Relaxed surfaces of SrB2O4 (P21/c)

Miller indices refer to the conventional cell with roughly a = 5.3 Å, b = 11.3 Å, c = 4.9 Å, beta = 109.2°. A slab's termination, or an adsorbate's site, needn't be the most stable one. Unless it was free, the lattice is the bulk crystal's, which may come from another functional.

A (100) slab (24 B, 48 O and 12 Sr atoms), relaxed in r2SCAN+rVV10:
84
Lattice="4.8803 0 0 0 11.3207 0 0 0 30.5291" pbc="T T F"
O 2.173 7.657 7.916
O 4.614 9.324 7.916
B 1.382 6.615 8.297
B 3.822 10.366 8.297
O 0.018 6.912 8.463
O 2.458 10.069 8.463
O 4.237 0.262 8.757
O 1.796 5.398 8.757
B 4.678 8.29 8.92
B 2.238 8.691 8.92
Sr 1.721 0.892 9.298
Sr 4.161 4.769 9.298
O 3.46 8.339 9.79
O 1.019 8.642 9.79
O 0.431 2.71 10.64
O 2.871 2.95 10.64
Sr 1.962 6.892 11.244
Sr 4.403 10.089 11.244
B 4.084 2.59 11.457
B 1.643 3.071 11.457
O 4.351 5.826 11.681
O 1.91 11.155 11.681
O 3.886 1.225 11.975
O 1.446 4.436 11.975
B 2.551 0.963 12.488
B 0.11 4.697 12.488
O 1.765 2.15 12.624
O 4.205 3.511 12.624
O 0.26 7.821 12.822
O 2.7 9.16 12.822
B 4.382 6.616 12.975
B 1.942 10.365 12.975
O 3.047 6.877 13.5
O 0.607 10.104 13.5
O 2.579 0.162 13.775
O 0.139 5.499 13.775
B 2.83 8.248 13.978
B 0.39 8.733 13.978
Sr 0.088 1.182 14.252
Sr 2.529 4.478 14.252
O 1.596 8.342 14.79
O 4.037 8.639 14.79
O 3.571 2.681 15.739
O 1.131 2.979 15.739
Sr 0.199 6.843 16.277
Sr 2.639 10.138 16.277
B 2.338 2.587 16.551
B 4.778 3.073 16.551
O 2.589 5.822 16.754
O 0.149 11.159 16.754
O 2.121 1.217 17.03
O 4.561 4.443 17.03
B 0.786 0.955 17.554
B 3.226 4.705 17.554
O 0.027 2.161 17.707
O 2.468 3.5 17.707
O 3.403 7.81 17.905
O 0.963 9.171 17.905
B 2.617 6.623 18.041
B 0.177 10.358 18.041
O 1.282 6.885 18.554
O 3.722 10.096 18.554
O 0.817 0.165 18.848
O 3.258 5.495 18.848
B 1.084 8.25 19.072
B 3.524 8.731 19.072
Sr 3.205 1.232 19.285
Sr 0.765 4.428 19.285
O 4.737 8.371 19.889
O 2.297 8.61 19.889
O 1.708 2.679 20.739
O 4.148 2.981 20.739
Sr 3.447 6.552 21.231
Sr 1.006 10.429 21.231
B 0.49 2.63 21.609
B 2.93 3.031 21.609
O 0.931 5.923 21.773
O 3.371 11.058 21.773
O 0.27 1.252 22.066
O 2.71 4.409 22.066
B 3.786 0.955 22.232
B 1.346 4.706 22.232
O 2.994 1.996 22.613
O 0.554 3.664 22.613

A (100) slab (24 B, 48 O and 12 Sr atoms), relaxed in r2SCAN+rVV10:
84
Lattice="4.8803 0 0 0 11.3207 0 0 0 29.4296" pbc="T T F"
O 2.142 2.694 7.655
O 4.582 2.966 7.655
Sr 3.739 6.489 8.215
Sr 1.299 10.492 8.215
B 0.909 2.673 8.378
B 3.349 2.987 8.378
O 1.257 5.841 8.591
O 3.697 11.14 8.591
O 0.734 1.27 9.014
O 3.174 4.39 9.014
B 4.284 0.983 9.458
B 1.844 4.678 9.458
O 3.467 2.102 9.634
O 1.027 3.558 9.634
O 2.047 7.828 9.629
O 4.487 9.153 9.629
B 1.279 6.624 9.845
B 3.72 10.358 9.845
O 4.799 6.88 10.331
O 2.359 10.101 10.331
O 4.335 0.093 10.72
O 1.895 5.567 10.72
B 4.598 8.248 10.803
B 2.158 8.733 10.803
Sr 1.832 1.222 11.243
Sr 4.273 4.439 11.243
O 3.365 8.357 11.611
O 0.925 8.624 11.611
O 0.464 2.69 12.765
O 2.904 2.97 12.765
Sr 1.953 6.819 13.117
Sr 4.393 10.163 13.117
B 4.114 2.589 13.579
B 1.674 3.071 13.579
O 4.366 5.769 13.649
O 1.926 11.212 13.649
O 3.908 1.221 14.056
O 1.468 4.439 14.056
B 2.56 0.957 14.537
B 0.12 4.703 14.537
O 1.8 2.156 14.735
O 4.241 3.504 14.735
O 0.245 7.816 14.695
O 2.685 9.165 14.695
B 4.366 6.618 14.893
B 1.926 10.363 14.893
O 3.018 6.882 15.374
O 0.578 10.099 15.374
O 2.56 0.108 15.78
O 0.12 5.552 15.78
B 2.812 8.25 15.85
B 0.372 8.731 15.85
Sr 0.093 1.158 16.313
Sr 2.533 4.502 16.313
O 1.582 8.351 16.665
O 4.022 8.63 16.665
O 3.561 2.696 17.819
O 1.121 2.964 17.819
Sr 0.213 6.882 18.187
Sr 2.654 10.099 18.187
B 2.328 2.588 18.626
B 4.768 3.073 18.626
O 2.591 5.754 18.709
O 0.151 11.227 18.709
O 2.127 1.22 19.099
O 4.567 4.44 19.099
B 0.766 0.963 19.585
B 3.206 4.697 19.585
O 4.879 2.168 19.801
O 2.439 3.492 19.801
O 3.459 7.763 19.796
O 1.019 9.218 19.796
B 2.642 6.643 19.971
B 0.202 10.338 19.971
O 1.312 6.931 20.416
O 3.752 10.05 20.416
O 0.789 0.181 20.839
O 3.229 5.48 20.839
B 1.137 8.333 21.052
B 3.577 8.648 21.052
Sr 3.187 0.828 21.214
Sr 0.747 4.832 21.214
O 4.784 8.354 21.775
O 2.344 8.627 21.775

A (100) slab (32 B, 64 O and 16 Sr atoms), relaxed in r2SCAN+rVV10 with the first 36 atoms held:
112
Lattice="4.8803 0 0 0 11.3207 0 0 0 35.5723" pbc="T T F"
Sr 0.099 1.171 14.325
Sr 2.539 4.489 14.325
O 1.577 8.347 14.714
O 4.017 8.634 14.714
O 3.591 2.687 15.815
O 1.15 2.974 15.815
Sr 0.189 6.832 16.204
Sr 2.629 10.149 16.204
B 2.359 2.588 16.628
B 4.799 3.072 16.628
O 2.604 5.778 16.724
O 0.164 11.203 16.724
O 2.148 1.219 17.107
O 4.588 4.441 17.107
B 0.803 0.959 17.598
B 3.243 4.702 17.598
O 0.045 2.158 17.786
O 2.485 3.502 17.786
O 3.364 7.819 17.786
O 0.924 9.162 17.786
B 2.607 6.619 17.974
B 0.167 10.362 17.974
O 1.262 6.879 18.466
O 3.702 10.102 18.466
O 0.806 0.118 18.848
O 3.246 5.542 18.848
B 1.05 8.248 18.945
B 3.491 8.733 18.945
Sr 3.221 1.171 19.368
Sr 0.781 4.489 19.368
O 4.699 8.347 19.758
O 2.259 8.634 19.758
O 1.832 2.687 20.858
O 4.273 2.974 20.858
Sr 3.311 6.832 21.247
Sr 0.871 10.149 21.247
O 2.161 7.658 7.9
O 4.601 9.323 7.9
B 1.376 6.615 8.29
B 3.816 10.366 8.29
O 0.01 6.905 8.455
O 2.451 10.076 8.455
O 4.238 0.256 8.766
O 1.798 5.405 8.766
B 4.669 8.288 8.905
B 2.229 8.693 8.905
Sr 1.724 0.904 9.314
Sr 4.164 4.756 9.314
O 3.45 8.338 9.772
O 1.01 8.643 9.772
O 0.443 2.712 10.686
O 2.883 2.949 10.686
Sr 1.951 6.875 11.211
Sr 4.392 10.106 11.211
B 4.096 2.591 11.508
B 1.656 3.07 11.508
O 4.359 5.797 11.673
O 1.919 11.184 11.673
O 3.901 1.228 12.028
O 1.46 4.432 12.028
B 2.56 0.967 12.519
B 0.12 4.693 12.519
O 1.776 2.149 12.675
O 4.216 3.511 12.675
O 0.239 7.822 12.76
O 2.679 9.159 12.76
B 4.369 6.615 12.939
B 1.929 10.366 12.939
O 3.028 6.872 13.449
O 0.588 10.109 13.449
O 2.571 0.136 13.787
O 0.13 5.525 13.787
B 2.811 8.246 13.911
B 0.37 8.735 13.911
B 0.599 2.586 21.661
B 3.039 3.074 21.661
O 0.839 5.796 21.785
O 3.279 11.185 21.785
O 0.381 1.212 22.123
O 2.821 4.448 22.123
B 3.921 0.955 22.633
B 1.481 4.705 22.633
O 3.171 2.161 22.813
O 0.73 3.499 22.813
O 1.634 7.81 22.897
O 4.074 9.171 22.897
B 0.85 6.628 23.053
B 3.29 10.353 23.053
O 4.389 6.888 23.544
O 1.949 10.093 23.544
O 3.931 0.137 23.899
O 1.491 5.524 23.899
B 4.194 8.251 24.064
B 1.754 8.73 24.064
Sr 1.458 1.214 24.361
Sr 3.898 4.446 24.361
O 2.967 8.372 24.886
O 0.527 8.609 24.886
O 4.84 2.677 25.8
O 2.4 2.983 25.8
Sr 1.686 6.564 26.258
Sr 4.126 10.417 26.258
B 3.621 2.628 26.667
B 1.181 3.033 26.667
O 4.051 5.916 26.806
O 1.611 11.065 26.806
O 3.399 1.245 27.117
O 0.959 4.416 27.117
B 2.034 0.955 27.282
B 4.474 4.705 27.282
O 1.248 1.998 27.672
O 3.689 3.662 27.672
